Relaxed structures: R-3m KNdTe2(0001) on Fm-3m CaF2(111)

6 cells of KNdTe2(0001) on 8 of CaF2(111), with [1-100] along [10-1]; the film is strained by −3.6% and −3.6% in the plane and +3.2% along its normal. The learned potential PET-MAD placed the film on the substrate, for up to three pairs of terminations. DFT then relaxed up to 6 Å on each side of the interface, with the rest of the substrate held and the rest of the film rigid, and the same atoms of each slab alone.

The interface (48 Ca, 96 F, 18 K, 18 Nd and 36 Te atoms), relaxed in r2SCAN+rVV10:
216
Lattice="7.6747 0 0 0 13.293 0 0 0 57.6" pbc="T T F"
F 0.004 0.002 6.565
F 3.842 0.002 6.565
F 1.923 3.325 6.565
F 5.76 3.325 6.565
F 0.004 6.649 6.565
F 3.842 6.649 6.565
F 1.923 9.972 6.565
F 5.76 9.972 6.565
Ca 1.921 1.106 7.374
Ca 5.758 1.106 7.374
Ca 0.002 4.429 7.374
Ca 3.839 4.429 7.374
Ca 1.921 7.753 7.374
Ca 5.758 7.753 7.374
Ca 0.002 11.076 7.374
Ca 3.839 11.076 7.374
F 0.004 2.216 8.165
F 3.842 2.216 8.165
F 1.923 5.539 8.165
F 5.761 5.539 8.165
F 0.004 8.862 8.165
F 3.842 8.862 8.165
F 1.923 12.185 8.165
F 5.761 12.185 8.165
F 1.919 1.107 9.707
F 5.757 1.107 9.707
F 0 4.431 9.707
F 3.838 4.431 9.707
F 1.919 7.754 9.707
F 5.757 7.754 9.707
F 0 11.077 9.707
F 3.838 11.077 9.707
Ca 3.834 2.215 10.491
Ca 7.671 2.215 10.491
Ca 1.915 5.538 10.491
Ca 5.752 5.538 10.491
Ca 3.834 8.861 10.491
Ca 7.671 8.861 10.491
Ca 1.915 12.185 10.491
Ca 5.752 12.185 10.491
F 1.919 3.322 11.279
F 5.756 3.322 11.279
F 0 6.645 11.279
F 3.838 6.645 11.279
F 1.919 9.968 11.279
F 5.756 9.968 11.279
F 0 13.291 11.279
F 3.838 13.291 11.279
F 0 2.216 12.851
F 3.837 2.216 12.851
F 1.919 5.539 12.851
F 5.756 5.539 12.851
F 0 8.862 12.851
F 3.837 8.862 12.851
F 1.919 12.185 12.851
F 5.756 12.185 12.851
Ca 0 0 13.634
Ca 3.837 0 13.634
Ca 1.919 3.323 13.634
Ca 5.756 3.323 13.634
Ca 0 6.647 13.634
Ca 3.837 6.647 13.634
Ca 1.919 9.97 13.634
Ca 5.756 9.97 13.634
F 1.919 1.108 14.417
F 5.756 1.108 14.417
F 0 4.431 14.417
F 3.837 4.431 14.417
F 1.919 7.754 14.417
F 5.756 7.754 14.417
F 0 11.077 14.417
F 3.837 11.077 14.417
F 0 0 15.984
F 3.837 0 15.984
F 1.919 3.323 15.984
F 5.756 3.323 15.984
F 0 6.647 15.984
F 3.837 6.647 15.984
F 1.919 9.97 15.984
F 5.756 9.97 15.984
Ca 1.919 1.108 16.767
Ca 5.756 1.108 16.767
Ca 0 4.431 16.767
Ca 3.837 4.431 16.767
Ca 1.919 7.754 16.767
Ca 5.756 7.754 16.767
Ca 0 11.077 16.767
Ca 3.837 11.077 16.767
F 0 2.216 17.55
F 3.837 2.216 17.55
F 1.919 5.539 17.55
F 5.756 5.539 17.55
F 0 8.862 17.55
F 3.837 8.862 17.55
F 1.919 12.185 17.55
F 5.756 12.185 17.55
F 1.923 1.11 19.115
F 5.75 1.113 19.121
F 0.003 4.428 19.123
F 3.834 4.426 19.117
F 1.923 7.749 19.112
F 5.752 7.75 19.117
F 0.004 11.08 19.117
F 3.833 11.079 19.109
Ca 0.007 2.226 19.903
Ca 3.83 2.207 19.918
Ca 1.927 5.528 19.916
Ca 5.748 5.544 19.905
Ca 3.831 8.847 19.9
Ca 0.008 8.868 19.887
Ca 1.928 12.179 19.902
Ca 5.745 12.196 19.892
F 0.008 0.009 20.662
F 1.929 3.313 20.72
F 5.745 3.33 20.687
F 3.829 6.632 20.71
F 0.009 6.653 20.666
F 1.933 9.962 20.693
F 5.744 9.978 20.652
F 3.827 13.285 20.713
F 7.662 2.236 22.233
F 5.774 5.569 22.236
F 3.857 8.829 22.23
F 7.662 8.889 22.198
F 1.894 12.16 22.237
F 5.773 12.203 22.215
F 3.851 2.183 22.267
F 1.901 5.519 22.256
Ca 5.741 3.324 23
Ca 0.018 6.68 22.974
Ca 5.729 9.975 22.951
Ca 0.017 13.274 22.961
Ca 1.927 3.317 23.096
Ca 3.834 6.648 23.094
Ca 1.936 9.964 23.052
Ca 3.822 13.285 23.095
F 3.859 11.071 23.727
F 1.868 1.091 23.78
F 3.869 4.431 23.756
F 1.892 7.77 23.752
F 5.821 1.09 23.864
F 7.622 4.458 23.875
F 5.827 7.787 23.874
F 7.62 11.033 23.867
K 6.849 5.24 26.347
K 6.911 9.652 26.295
K 6.842 0.82 26.358
Te 4.234 0.805 28.239
Te 4.237 5.237 28.246
Te 4.262 9.666 28.227
Te 0.538 3.026 28.273
Te 0.54 7.45 28.275
Te 0.535 11.881 28.273
Nd 1.761 0.803 30.142
Nd 5.571 3.022 30.079
Nd 1.764 5.238 30.145
Nd 5.575 7.454 30.078
Nd 1.772 9.668 30.132
Nd 5.574 11.879 30.075
Te 6.87 0.805 31.946
Te 3.033 3.021 31.946
Te 6.87 5.236 31.946
Te 3.033 7.452 31.946
Te 6.87 9.667 31.946
Te 3.033 11.883 31.946
K 4.311 0.805 34.282
K 0.474 3.02 34.282
K 4.311 5.236 34.282
K 0.474 7.451 34.282
K 4.311 9.667 34.282
K 0.474 11.882 34.282
Te 1.752 0.805 36.619
Te 5.59 3.021 36.619
Te 1.752 5.236 36.619
Te 5.59 7.452 36.619
Te 1.752 9.667 36.619
Te 5.59 11.883 36.619
Nd 6.87 0.806 38.472
Nd 3.033 3.022 38.472
Nd 6.87 5.237 38.472
Nd 3.033 7.453 38.472
Nd 6.87 9.668 38.472
Nd 3.033 11.884 38.472
Te 4.312 0.805 40.325
Te 0.474 3.021 40.325
Te 4.312 5.236 40.325
Te 0.474 7.452 40.325
Te 4.312 9.667 40.325
Te 0.474 11.883 40.325
K 1.753 0.805 42.661
K 5.59 3.02 42.661
K 1.753 5.236 42.661
K 5.59 7.451 42.661
K 1.753 9.667 42.661
K 5.59 11.882 42.661
Te 6.869 0.805 44.998
Te 3.032 3.021 44.998
Te 6.869 5.236 44.998
Te 3.032 7.452 44.998
Te 6.869 9.667 44.998
Te 3.032 11.883 44.998
Nd 4.299 0.803 46.876
Nd 0.488 3.019 46.895
Nd 4.299 5.234 46.876
Nd 0.488 7.45 46.895
Nd 4.299 9.665 46.876
Nd 0.488 11.881 46.895
Te 1.804 0.805 48.78
Te 5.546 3.018 48.786
Te 1.804 5.236 48.78
Te 5.546 7.449 48.786
Te 1.804 9.667 48.78
Te 5.546 11.88 48.786
K 6.888 0.8 50.774
K 6.888 5.231 50.774
K 6.888 9.662 50.774

The strained slab of R-3m KNdTe2(0001) alone (18 K, 18 Nd and 36 Te atoms), relaxed in r2SCAN+rVV10:
72
Lattice="7.6747 0 0 0 13.293 0 0 0 38.4" pbc="T T F"
K 6.852 0.8 7.024
K 6.852 5.231 7.024
K 6.852 9.662 7.024
Te 4.255 0.8 8.977
Te 0.524 3.016 8.987
Te 4.255 5.231 8.977
Te 0.524 7.447 8.987
Te 4.255 9.662 8.977
Te 0.524 11.878 8.987
Nd 5.573 3.015 10.808
Nd 5.573 7.446 10.808
Nd 5.573 11.877 10.808
Nd 1.765 0.8 10.856
Nd 1.765 5.231 10.856
Nd 1.765 9.662 10.856
Te 6.869 0.8 12.673
Te 3.031 3.015 12.673
Te 6.869 5.231 12.673
Te 3.031 7.446 12.673
Te 6.869 9.662 12.673
Te 3.031 11.877 12.673
K 4.309 0.799 15.009
K 0.472 3.015 15.009
K 4.309 5.23 15.009
K 0.472 7.446 15.009
K 4.309 9.661 15.009
K 0.472 11.877 15.009
Te 1.751 0.8 17.346
Te 5.588 3.015 17.346
Te 1.751 5.231 17.346
Te 5.588 7.447 17.346
Te 1.751 9.662 17.346
Te 5.588 11.877 17.346
Nd 6.869 0.801 19.198
Nd 3.031 3.016 19.198
Nd 6.869 5.232 19.198
Nd 3.031 7.447 19.198
Nd 6.869 9.663 19.198
Nd 3.031 11.878 19.198
Te 4.31 0.8 21.052
Te 0.473 3.015 21.052
Te 4.31 5.231 21.052
Te 0.473 7.446 21.052
Te 4.31 9.662 21.052
Te 0.473 11.877 21.052
K 1.751 0.799 23.388
K 5.589 3.015 23.388
K 1.751 5.23 23.388
K 5.589 7.446 23.388
K 1.751 9.661 23.388
K 5.589 11.877 23.388
Te 6.868 0.8 25.725
Te 3.03 3.015 25.725
Te 6.868 5.231 25.725
Te 3.03 7.447 25.725
Te 6.868 9.662 25.725
Te 3.03 11.877 25.725
Nd 4.297 0.797 27.603
Nd 0.487 3.013 27.622
Nd 4.297 5.228 27.603
Nd 0.487 7.444 27.622
Nd 4.297 9.659 27.603
Nd 0.487 11.875 27.622
Te 1.802 0.799 29.507
Te 5.545 3.012 29.513
Te 1.802 5.23 29.507
Te 5.545 7.443 29.513
Te 1.802 9.661 29.507
Te 5.545 11.874 29.513
K 6.887 0.794 31.501
K 6.887 5.225 31.501
K 6.887 9.656 31.501
